Relaxed structures: Pm-3m Pd3Sn(110) on Pnma Ca3SiO(100)

3 cells of Pd3Sn(110) on 1 of Ca3SiO(100), with [1-11] along [001]; the film is strained by −3.8% and −4.2% in the plane and +5.0% along its normal. The learned potential PET-MAD placed the film on the substrate, for up to three pairs of terminations. DFT then relaxed up to 6 Å on each side of the interface, with the rest of the substrate held and the rest of the film rigid, and the same atoms of each slab alone.

The interface (42 Ca, 14 O, 45 Pd, 14 Si and 15 Sn atoms), relaxed in r2SCAN+rVV10:
130
Lattice="6.652 0 0 0 9.3745 0 0 0 50.4" pbc="T T F"
Ca 5.628 0.009 6.827
Ca 0.983 4.698 6.811
Ca 3.203 2.325 7.98
O 2.995 4.676 7.975
Ca 3.449 6.996 7.984
O 3.622 9.363 7.994
Si 0.02 2.321 8.239
Si 6.605 7.003 8.236
Ca 1.603 9.251 9.497
Ca 5.02 4.564 9.556
Ca 1.727 4.808 9.849
Ca 4.888 0.121 9.887
Ca 0.203 2.337 11.372
Si 3.336 2.372 11.38
O 6.641 4.684 11.389
Ca 6.446 7.028 11.374
Si 3.318 7.051 11.353
O 0.016 9.372 11.386
Ca 1.707 4.842 12.962
Ca 1.707 9.219 12.962
Ca 5.033 0.155 13.051
Ca 5.033 4.532 13.051
Si 0.003 7.031 14.648
O 3.326 0 14.665
Ca 3.108 2.344 14.662
Si 6.649 2.344 14.681
O 3.326 4.687 14.665
Ca 3.544 7.031 14.668
Ca 1.619 4.842 16.278
Ca 1.619 9.219 16.278
Ca 4.945 0.155 16.367
Ca 4.945 4.532 16.367
O 0 0 17.981
Ca 0.218 2.344 17.978
Si 3.329 2.344 17.997
O 0 4.687 17.981
Si 3.323 7.031 17.964
Ca 6.434 7.031 17.984
Ca 1.707 4.842 19.594
Ca 1.707 9.219 19.594
Ca 5.033 0.155 19.683
Ca 5.033 4.532 19.683
O 3.326 0 21.297
Ca 3.108 2.344 21.294
Si 6.649 2.344 21.313
O 3.326 4.687 21.297
Si 0.003 7.031 21.28
Ca 3.544 7.031 21.3
Ca 1.619 4.842 22.91
Ca 1.619 9.219 22.91
Ca 4.945 0.155 22.999
Ca 4.945 4.532 22.999
Si 3.35 7.004 24.526
O 6.64 0.011 24.58
Ca 0.121 2.349 24.626
Si 3.318 2.371 24.6
O 0.006 4.676 24.608
Ca 6.522 7.031 24.603
Ca 1.877 9.297 25.956
Ca 4.9 4.699 26.181
Ca 5.062 0.035 26.541
Ca 1.641 4.692 26.476
O 3.109 0.071 27.714
Si 0.16 7.023 27.686
O 3.534 4.726 27.915
Si 6.546 2.467 27.974
Ca 3.356 2.383 28.143
Ca 3.189 7.015 28.154
Ca 1.213 0.135 29.002
Pd 5.456 8.043 29.328
Ca 5.574 4.954 29.385
Pd 5.354 1.402 30.008
Pd 0.933 2.751 30.194
Pd 2.989 4.474 30.334
Pd 1.147 6.993 30.286
Pd 3.339 9.014 30.643
Sn 3.176 2.055 31.701
Pd 0.961 0.351 31.806
Pd 5.417 3.535 31.803
Pd 3.366 6.625 31.867
Sn 1.014 4.994 32.004
Sn 5.53 8.12 31.954
Pd 5.369 1.152 33.218
Pd 1.001 2.656 33.307
Pd 3.247 4.251 33.314
Pd 1.044 7.359 33.297
Pd 5.471 5.792 33.396
Pd 3.181 8.975 33.389
Sn 1.002 0.361 34.827
Pd 3.232 1.934 34.811
Sn 5.458 3.454 34.839
Pd 1.04 5.026 34.836
Sn 3.247 6.613 34.826
Pd 5.468 8.191 34.795
Pd 5.46 1.138 36.298
Pd 1.025 2.701 36.298
Pd 3.242 4.263 36.298
Pd 5.46 5.826 36.298
Pd 1.025 7.388 36.298
Pd 3.242 8.95 36.298
Pd 1.025 0.357 37.781
Sn 3.242 1.92 37.781
Pd 5.46 3.482 37.781
Sn 1.025 5.044 37.781
Pd 3.242 6.607 37.781
Sn 5.46 8.169 37.781
Pd 5.461 1.139 39.25
Pd 1.027 2.701 39.248
Pd 3.243 4.264 39.25
Pd 5.461 5.826 39.248
Pd 1.026 7.388 39.25
Pd 3.244 8.951 39.248
Sn 1.024 0.357 40.72
Pd 3.242 1.917 40.726
Sn 5.459 3.482 40.72
Pd 1.025 5.042 40.726
Sn 3.241 6.607 40.72
Pd 5.46 8.167 40.726
Pd 5.458 1.137 42.211
Pd 1.025 2.7 42.21
Pd 3.241 4.262 42.211
Pd 5.46 5.825 42.21
Pd 1.023 7.386 42.211
Pd 3.242 8.95 42.21
Pd 1.023 0.356 43.638
Sn 3.24 1.918 43.62
Pd 5.458 3.481 43.638
Sn 1.022 5.043 43.62
Pd 3.241 6.605 43.638
Sn 5.457 8.167 43.62

The strained slab of Pm-3m Pd3Sn(110) alone (45 Pd and 15 Sn atoms), relaxed in r2SCAN+rVV10:
60
Lattice="6.652 0 0 0 9.3745 0 0 0 26.88" pbc="T T F"
Pd 5.468 1.142 6.864
Pd 1.025 2.699 6.864
Pd 3.251 4.267 6.864
Pd 5.46 5.824 6.864
Pd 1.033 7.392 6.864
Pd 3.243 8.948 6.864
Pd 1.029 0.359 8.25
Sn 3.247 1.921 8.165
Pd 5.464 3.483 8.25
Sn 1.029 5.046 8.165
Pd 3.247 6.608 8.25
Sn 5.464 8.17 8.165
Pd 5.461 1.138 9.719
Pd 1.032 2.704 9.719
Pd 3.244 4.263 9.719
Pd 5.467 5.829 9.719
Pd 1.027 7.387 9.719
Pd 3.249 8.954 9.719
Sn 1.029 0.358 11.177
Pd 3.247 1.921 11.183
Sn 5.464 3.483 11.177
Pd 1.029 5.046 11.183
Sn 3.246 6.608 11.177
Pd 5.464 8.17 11.183
Pd 5.464 1.14 12.663
Pd 1.029 2.702 12.663
Pd 3.247 4.264 12.663
Pd 5.464 5.827 12.663
Pd 1.029 7.389 12.663
Pd 3.247 8.952 12.663
Pd 1.029 0.358 14.145
Sn 3.247 1.921 14.145
Pd 5.464 3.483 14.145
Sn 1.029 5.046 14.145
Pd 3.247 6.608 14.145
Sn 5.464 8.17 14.145
Pd 5.465 1.14 15.614
Pd 1.031 2.703 15.612
Pd 3.248 4.265 15.614
Pd 5.466 5.827 15.612
Pd 1.03 7.39 15.614
Pd 3.248 8.952 15.612
Sn 1.028 0.358 17.084
Pd 3.246 1.919 17.09
Sn 5.463 3.483 17.084
Pd 1.029 5.043 17.09
Sn 3.246 6.608 17.084
Pd 5.464 8.168 17.09
Pd 5.462 1.138 18.575
Pd 1.029 2.701 18.575
Pd 3.245 4.263 18.575
Pd 5.464 5.826 18.575
Pd 1.028 7.388 18.575
Pd 3.246 8.951 18.575
Pd 1.028 0.357 20.002
Sn 3.244 1.919 19.984
Pd 5.462 3.482 20.002
Sn 1.027 5.044 19.984
Pd 3.245 6.607 20.002
Sn 5.461 8.169 19.984

The interface (42 Ca, 14 O, 45 Pd, 14 Si and 15 Sn atoms), relaxed in r2SCAN+rVV10:
130
Lattice="6.652 0 0 0 9.3745 0 0 0 50.4" pbc="T T F"
Ca 5.477 0.033 6.653
Ca 5.481 4.658 6.654
Ca 3.089 2.345 7.781
O 3.501 0.025 7.859
O 3.502 4.664 7.859
Ca 3.345 7.03 7.895
Si 6.503 7.036 8.04
Si 6.562 2.344 8.095
Ca 1.514 4.781 9.309
Ca 1.516 9.281 9.308
Ca 4.82 0.141 9.738
Ca 4.82 4.543 9.738
O 6.646 0.004 11.214
Ca 0.231 2.344 11.216
O 6.646 4.683 11.214
Si 3.283 7.032 11.179
Ca 6.483 7.031 11.187
Si 3.294 2.345 11.253
Ca 1.707 4.842 12.794
Ca 1.707 9.219 12.794
Ca 5.033 0.155 12.883
Ca 5.033 4.532 12.883
O 3.326 0 14.496
Ca 3.108 2.344 14.494
Si 6.649 2.344 14.513
O 3.326 4.687 14.496
Si 0.003 7.031 14.48
Ca 3.544 7.031 14.499
Ca 1.619 4.842 16.11
Ca 1.619 9.219 16.11
Ca 4.945 0.155 16.199
Ca 4.945 4.532 16.199
O 0 0 17.813
Ca 0.218 2.344 17.81
Si 3.329 2.344 17.829
O 0 4.687 17.813
Si 3.323 7.031 17.796
Ca 6.434 7.031 17.816
Ca 1.707 4.842 19.426
Ca 1.707 9.219 19.426
Ca 5.033 0.155 19.515
Ca 5.033 4.532 19.515
O 3.326 0 21.129
Ca 3.108 2.344 21.126
Si 6.649 2.344 21.145
O 3.326 4.687 21.129
Si 0.003 7.031 21.112
Ca 3.544 7.031 21.131
Ca 1.619 4.842 22.742
Ca 1.619 9.219 22.742
Ca 4.945 0.155 22.831
Ca 4.945 4.532 22.831
Si 3.358 7.029 24.338
Ca 0.13 2.337 24.437
Si 3.359 2.344 24.388
O 0.01 4.681 24.414
Ca 6.483 7.031 24.433
O 0.012 9.372 24.411
Ca 1.888 4.739 25.928
Ca 1.89 9.331 25.94
Ca 5.123 4.622 26.335
Ca 5.129 0.041 26.354
Si 0.223 2.309 27.516
Si 0.135 7.039 27.455
O 3.243 4.69 27.687
O 3.26 9.351 27.696
Ca 3.541 2.36 28.139
Ca 3.609 7.009 28.095
Ca 1.256 4.7 29.083
Ca 1.387 9.32 29.127
Pd 6.152 2.504 29.727
Pd 6.206 7.163 29.719
Pd 4.535 4.981 30.438
Pd 4.595 0.275 30.504
Pd 2.159 2.192 30.685
Pd 2.239 6.805 30.652
Pd 4.524 2.691 31.928
Pd 0.114 5.714 31.946
Sn 4.55 7.372 31.912
Sn 0.047 1.146 32.045
Pd 2.279 9.096 31.981
Sn 2.394 4.373 32.122
Pd 0.075 8.143 33.378
Pd 4.524 0.343 33.451
Pd 2.345 1.954 33.543
Pd 0.107 3.458 33.477
Pd 4.585 5.073 33.454
Pd 2.347 6.698 33.481
Pd 0.104 1.115 34.937
Pd 2.336 4.302 34.949
Sn 4.56 2.715 34.96
Sn 0.127 5.846 34.97
Pd 4.564 7.402 34.952
Sn 2.325 8.968 34.991
Pd 4.552 0.369 36.435
Pd 2.335 1.932 36.435
Pd 0.117 3.494 36.435
Pd 4.552 5.057 36.435
Pd 2.335 6.619 36.435
Pd 0.117 8.181 36.435
Sn 0.117 1.151 37.918
Pd 4.552 2.713 37.918
Sn 2.335 4.275 37.918
Pd 0.117 5.838 37.918
Sn 4.552 7.4 37.918
Pd 2.335 8.963 37.918
Pd 4.554 0.369 39.385
Pd 2.336 1.931 39.387
Pd 0.119 3.494 39.385
Pd 4.553 5.056 39.387
Pd 2.336 6.618 39.385
Pd 0.118 8.181 39.387
Pd 0.117 1.153 40.863
Sn 4.551 2.713 40.857
Pd 2.335 4.277 40.863
Sn 0.116 5.838 40.857
Pd 4.552 7.402 40.863
Sn 2.334 8.963 40.857
Pd 4.552 0.37 42.347
Pd 2.333 1.933 42.348
Pd 0.117 3.495 42.347
Pd 4.55 5.058 42.348
Pd 2.334 6.62 42.347
Pd 0.116 8.183 42.348
Sn 0.115 1.152 43.757
Pd 4.55 2.714 43.775
Sn 2.332 4.277 43.757
Pd 0.116 5.839 43.775
Sn 4.549 7.402 43.757
Pd 2.333 8.964 43.775

The interface (42 Ca, 14 O, 45 Pd, 14 Si and 15 Sn atoms), relaxed in r2SCAN+rVV10:
130
Lattice="6.652 0 0 0 9.3745 0 0 0 50.4" pbc="T T F"
Ca 1.133 4.714 6.642
Ca 1.132 9.354 6.642
Ca 3.561 7.03 7.745
O 3.124 4.708 7.832
O 3.124 9.35 7.832
Ca 3.322 2.344 7.855
Si 0.129 2.345 8.048
Si 0.075 7.033 8.085
Ca 5.101 0.086 9.352
Ca 5.102 4.599 9.352
Ca 1.805 4.823 9.693
Ca 1.804 9.234 9.693
Ca 0.161 2.344 11.182
Si 3.381 2.345 11.189
O 0.014 4.689 11.212
Si 3.365 7.034 11.22
Ca 6.421 7.03 11.217
O 0.014 9.372 11.212
Ca 1.707 4.842 12.793
Ca 1.707 9.219 12.793
Ca 5.033 0.155 12.881
Ca 5.033 4.532 12.881
O 3.326 0 14.495
Ca 3.108 2.344 14.492
Si 6.649 2.344 14.511
O 3.326 4.687 14.495
Si 0.003 7.031 14.479
Ca 3.544 7.031 14.498
Ca 1.619 4.842 16.109
Ca 1.619 9.219 16.109
Ca 4.945 0.155 16.197
Ca 4.945 4.532 16.197
O 0 0 17.811
Ca 0.218 2.344 17.808
Si 3.329 2.344 17.827
O 0 4.687 17.811
Si 3.323 7.031 17.795
Ca 6.434 7.031 17.814
Ca 1.707 4.842 19.425
Ca 1.707 9.219 19.425
Ca 5.033 0.155 19.513
Ca 5.033 4.532 19.513
O 3.326 0 21.127
Ca 3.108 2.344 21.124
Si 6.649 2.344 21.144
O 3.326 4.687 21.127
Si 0.003 7.031 21.111
Ca 3.544 7.031 21.13
Ca 1.619 4.842 22.741
Ca 1.619 9.219 22.741
Ca 4.945 0.155 22.829
Ca 4.945 4.532 22.829
Ca 0.172 2.342 24.431
Si 3.277 2.345 24.367
O 6.629 4.693 24.412
Si 3.273 7.029 24.376
Ca 6.531 7.036 24.441
O 6.626 9.373 24.409
Ca 4.786 0.035 25.977
Ca 4.791 4.637 25.966
Ca 1.562 4.747 26.299
Ca 1.554 9.331 26.322
Si 6.536 2.331 27.464
Si 6.456 7.06 27.519
O 3.402 0.016 27.71
O 3.419 4.683 27.7
Ca 3.047 2.362 28.108
Ca 3.112 7.007 28.159
Ca 5.28 0.049 29.144
Ca 5.419 4.672 29.101
Pd 0.455 2.209 29.731
Pd 0.51 6.875 29.74
Pd 2.13 4.387 30.454
Pd 2.076 9.095 30.52
Pd 4.425 2.566 30.665
Pd 4.508 7.178 30.701
Sn 2.115 1.997 31.926
Pd 2.142 6.678 31.94
Pd 4.391 0.275 31.995
Pd 6.552 3.651 31.963
Sn 4.272 4.996 32.137
Sn 6.62 8.224 32.063
Pd 6.592 1.226 33.398
Pd 4.319 2.671 33.495
Pd 2.082 4.296 33.469
Pd 6.559 5.91 33.49
Pd 2.144 9.027 33.464
Pd 4.321 7.415 33.558
Sn 4.343 0.4 35.006
Pd 2.104 1.967 34.967
Sn 6.541 3.524 34.985
Pd 4.332 5.067 34.963
Sn 2.108 6.654 34.975
Pd 6.565 8.253 34.951
Pd 6.551 1.187 36.45
Pd 4.333 2.75 36.45
Pd 2.116 4.312 36.45
Pd 6.551 5.875 36.45
Pd 4.333 7.437 36.45
Pd 2.116 8.999 36.45
Pd 4.333 0.406 37.933
Sn 2.116 1.968 37.933
Pd 6.551 3.531 37.933
Sn 4.333 5.093 37.933
Pd 2.116 6.656 37.933
Sn 6.551 8.218 37.933
Pd 6.552 1.187 39.4
Pd 4.334 2.749 39.402
Pd 2.118 4.311 39.4
Pd 6.552 5.874 39.402
Pd 4.335 7.436 39.4
Pd 2.117 8.999 39.402
Sn 4.332 0.406 40.872
Pd 2.116 1.971 40.878
Sn 6.55 3.531 40.872
Pd 4.333 5.095 40.878
Sn 2.115 6.656 40.872
Pd 6.551 8.22 40.878
Pd 6.551 1.188 42.362
Pd 4.332 2.751 42.362
Pd 2.116 4.313 42.362
Pd 6.549 5.876 42.362
Pd 4.333 7.438 42.362
Pd 2.114 9.001 42.362
Pd 4.332 0.408 43.79
Sn 2.113 1.97 43.772
Pd 6.549 3.532 43.79
Sn 4.331 5.095 43.772
Pd 2.114 6.657 43.79
Sn 6.548 8.22 43.772
